Relaxed crystal structures

Bi2TeSe5 (I4/mmm), relaxed in r2SCAN+rVV10:
{"group": "I4/mmm", "cell": {"a": 4.083, "c": 28.782}, "sites": [["Bi", "4e", 0, 0, 0.1836], ["Te", "2a", 0, 0, 0], ["Se", "2b", 0, 0, 0.5], ["Se", "4e", 0, 0, 0.0924], ["Se", "4e", 0, 0, 0.2958]]}

Bi2TeSe5 (R-3m), relaxed in r2SCAN+rVV10:
{"group": "R-3m", "cell": {"a": 4.074, "c": 47.293}, "sites": [["Se", "3a", 0, 0, 0], ["Te", "3b", 0, 0, 0.5], ["Se", "6c", 0, 0, 0.1328], ["Se", "6c", 0, 0, 0.2581], ["Bi", "6c", 0, 0, 0.3749]]}

Bi2TeSe5 (P1), relaxed in r2SCAN+rVV10:
{"group": "P1", "cell": {"a": 4.15, "b": 10.759, "c": 32.138, "alpha": 92.22, "beta": 91.34, "gamma": 81.71}, "sites": [["Se", "1a", 0, 0, 0], ["Se", "1a", 0.3416, 0.3333, 0.0012], ["Se", "1a", 0.6688, 0.6621, 0.0014], ["Bi", "1a", 0.4612, 0.115, 0.0489], ["Bi", "1a", 0.7978, 0.4462, 0.0504], ["Bi", "1a", 0.1226, 0.7821, 0.0491], ["Se", "1a", 0.9292, 0.2302, 0.1104], ["Se", "1a", 0.2655, 0.566, 0.1105], ["Se", "1a", 0.598, 0.8973, 0.1099], ["Bi", "1a", 0.0621, 0.014, 0.1704], ["Bi", "1a", 0.3958, 0.3479, 0.1704], ["Bi", "1a", 0.7297, 0.6813, 0.1706], ["Se", "1a", 0.5235, 0.13, 0.2191], ["Se", "1a", 0.8554, 0.4637, 0.2192], ["Se", "1a", 0.1905, 0.7974, 0.2195], ["Se", "1a", 0.9994, 0.2498, 0.3059], ["Se", "1a", 0.3312, 0.584, 0.3066], ["Se", "1a", 0.6667, 0.9161, 0.3062], ["Bi", "1a", 0.1262, 0.0323, 0.3547], ["Bi", "1a", 0.4586, 0.3657, 0.3545], ["Bi", "1a", 0.7922, 0.6999, 0.3554], ["Se", "1a", 0.594, 0.1475, 0.4157], ["Se", "1a", 0.9259, 0.4816, 0.4153], ["Se", "1a", 0.2547, 0.8183, 0.4159], ["Bi", "1a", 1.0638, 0.2649, 0.4748], ["Bi", "1a", 0.3905, 0.6002, 0.4754], ["Bi", "1a", 0.7264, 0.9324, 0.4774], ["Se", "1a", 0.1816, 0.0501, 0.5259], ["Se", "1a", 0.5225, 0.383, 0.5229], ["Se", "1a", 0.8504, 0.7122, 0.5251], ["Te", "1a", 0.5663, 1.003, 0.6419], ["Te", "1a", 0.553, 0.5015, 0.6409], ["Se", "1a", 1.1422, 0.1891, 0.6695], ["Se", "1a", 1.1369, 0.6937, 0.6652], ["Se", "1a", 1.2193, 0.3267, 0.6143], ["Se", "1a", 1.2274, 0.8348, 0.6116], ["Te", "1a", 0.925, 1.042, 0.7634], ["Te", "1a", 0.9271, 0.5421, 0.7631], ["Se", "1a", 0.5043, 0.2299, 0.7901], ["Se", "1a", 0.5053, 0.7285, 0.7904], ["Se", "1a", 0.5804, 0.3705, 0.735], ["Se", "1a", 0.5789, 0.8695, 0.7356], ["Te", "1a", 0.2951, 1.078, 0.8856], ["Te", "1a", 0.273, 0.5778, 0.8887], ["Se", "1a", 0.8593, 0.2637, 0.9113], ["Se", "1a", 0.8626, 0.772, 0.9125], ["Se", "1a", 0.9315, 0.409, 0.8583], ["Se", "1a", 0.944, 0.9081, 0.8572]]}

Bi2TeSe5 (Pm), relaxed in r2SCAN+rVV10:
{"group": "Pm", "cell": {"a": 4.177, "b": 3.983, "c": 12.802, "beta": 97.56}, "sites": [["Bi", "1a", 0, 0, 0], ["Bi", "1b", 0.3479, 0.5, 0.3189], ["Te", "1a", 0.6191, 0, 0.5387], ["Se", "1a", 0.2562, 0, 0.806], ["Se", "1a", 0.9163, 0, 0.2488], ["Se", "1b", 0.1085, 0.5, 0.5257], ["Se", "1b", 0.4271, 0.5, 0.0819], ["Se", "1b", 0.7466, 0.5, 0.8091]]}

Bi2TeSe5 (P21/m), relaxed in r2SCAN+rVV10:
{"group": "P2_1/m", "cell": {"a": 12.333, "b": 4.031, "c": 9.833, "beta": 106.83}, "sites": [["Te", "2e", 0.2344, 0.25, 0.7097], ["Bi", "2e", 0.5495, 0.75, 0.8203], ["Bi", "2e", 0.8515, 0.25, 0.9426], ["Se", "2e", 0.1466, 0.75, 0.533], ["Se", "2e", 0.4322, 0.25, 0.6274], ["Se", "2e", 0.7404, 0.75, 0.7337], ["Se", "2e", 0.0485, 0.25, 0.8368], ["Se", "2e", 0.3426, 0.75, 0.9426]]}

Bi2TeSe5 (P-3m1), relaxed in r2SCAN+rVV10:
{"group": "P-3m1", "cell": {"a": 4.075, "c": 142.228}, "sites": [["Se", "1a", 0, 0, 0], ["Bi", "2d", "1/3", "2/3", 0.0138], ["Se", "2d", "2/3", "1/3", 0.025], ["Se", "2c", 0, 0, 0.0449], ["Bi", "2d", "1/3", "2/3", 0.0561], ["Se", "2d", "2/3", "1/3", 0.0699], ["Bi", "2c", 0, 0, 0.0837], ["Se", "2d", "1/3", "2/3", 0.0948], ["Se", "2d", "2/3", "1/3", 0.1148], ["Bi", "2c", 0, 0, 0.1259], ["Se", "2d", "1/3", "2/3", 0.1397], ["Bi", "2d", "2/3", "1/3", 0.1535], ["Se", "2c", 0, 0, 0.1647], ["Se", "2d", "1/3", "2/3", 0.1846], ["Bi", "2d", "2/3", "1/3", 0.1958], ["Se", "2c", 0, 0, 0.2096], ["Bi", "2d", "1/3", "2/3", 0.2234], ["Se", "2d", "2/3", "1/3", 0.2346], ["Se", "2c", 0, 0, 0.2545], ["Bi", "2d", "1/3", "2/3", 0.2657], ["Se", "2d", "2/3", "1/3", 0.2795], ["Bi", "2c", 0, 0, 0.2933], ["Se", "2d", "1/3", "2/3", 0.3045], ["Se", "2d", "2/3", "1/3", 0.3237], ["Te", "2c", 0, 0, 0.335], ["Se", "2d", "1/3", "2/3", 0.3463], ["Se", "2d", "2/3", "1/3", 0.3649], ["Te", "2c", 0, 0, 0.3763], ["Se", "2d", "1/3", "2/3", 0.3876], ["Se", "2d", "2/3", "1/3", 0.4062], ["Te", "2c", 0, 0, 0.4175], ["Se", "2d", "1/3", "2/3", 0.4289], ["Se", "2d", "2/3", "1/3", 0.4475], ["Te", "2c", 0, 0, 0.4588], ["Se", "2d", "1/3", "2/3", 0.4701], ["Se", "2d", "2/3", "1/3", 0.4887], ["Te", "1b", 0, 0, 0.5]]}

Bi2TeSe5 (P-1), relaxed in r2SCAN+rVV10:
{"group": "P-1", "cell": {"a": 7.073, "b": 7.072, "c": 16.069, "alpha": 85.79, "beta": 98.45, "gamma": 120}, "sites": [["Te", "1a", 0, 0, 0], ["Te", "2i", 0.3354, 0.6667, 0.0061], ["Se", "2i", 0.0577, 0.3432, 0.101], ["Se", "2i", 0.6905, 0.6808, 0.101], ["Se", "2i", 0.3529, 0.976, 0.1009], ["Se", "2i", 0.0891, 0.6648, 0.2767], ["Se", "2i", 0.7601, 0.0032, 0.2768], ["Se", "2i", 0.4275, 0.3321, 0.2769], ["Bi", "2i", 0.1255, -0.0001, 0.3765], ["Bi", "2i", 0.4585, 0.6667, 0.3757], ["Bi", "2i", 0.7928, 0.3334, 0.3778], ["Se", "1f", 0.5, 0, 0.5], ["Se", "2i", 0.1689, 0.333, 0.5]]}

Bi2TeSe5 (P-3), relaxed in r2SCAN+rVV10:
{"group": "P-3", "cell": {"a": 7.066, "c": 16.138}, "sites": [["Te", "1a", 0, 0, 0], ["Te", "2d", "1/3", "2/3", 0.008], ["Se", "6g", 0.0288, 0.3442, 0.0999], ["Se", "6g", -0.0026, 0.6653, 0.28], ["Bi", "6g", -0.0011, 0.3328, 0.3784], ["Se", "1b", 0, 0, 0.5], ["Se", "2d", "1/3", "2/3", 0.5011]]}

Bi2TeSe5 (P-1), relaxed in r2SCAN:
{"group": "P-1", "cell": {"a": 7.13, "b": 7.131, "c": 16.757, "alpha": 85.98, "beta": 98.07, "gamma": 119.99}, "sites": [["Te", "1a", 0, 0, 0], ["Te", "2i", 0.3368, 0.6667, 0.0105], ["Se", "2i", 0.0703, 0.346, 0.0974], ["Se", "2i", 0.6861, 0.6921, 0.0973], ["Se", "2i", 0.34, 0.9619, 0.0973], ["Se", "2i", 0.0941, 0.6652, 0.287], ["Se", "2i", 0.7638, 0.0022, 0.287], ["Se", "2i", 0.4311, 0.3325, 0.287], ["Bi", "2i", 0.1275, -0.0001, 0.3816], ["Bi", "2i", 0.4606, 0.6667, 0.381], ["Bi", "2i", 0.7946, 0.3334, 0.3825], ["Se", "1f", 0.5, 0, 0.5], ["Se", "2i", 0.1683, 0.333, 0.5]]}
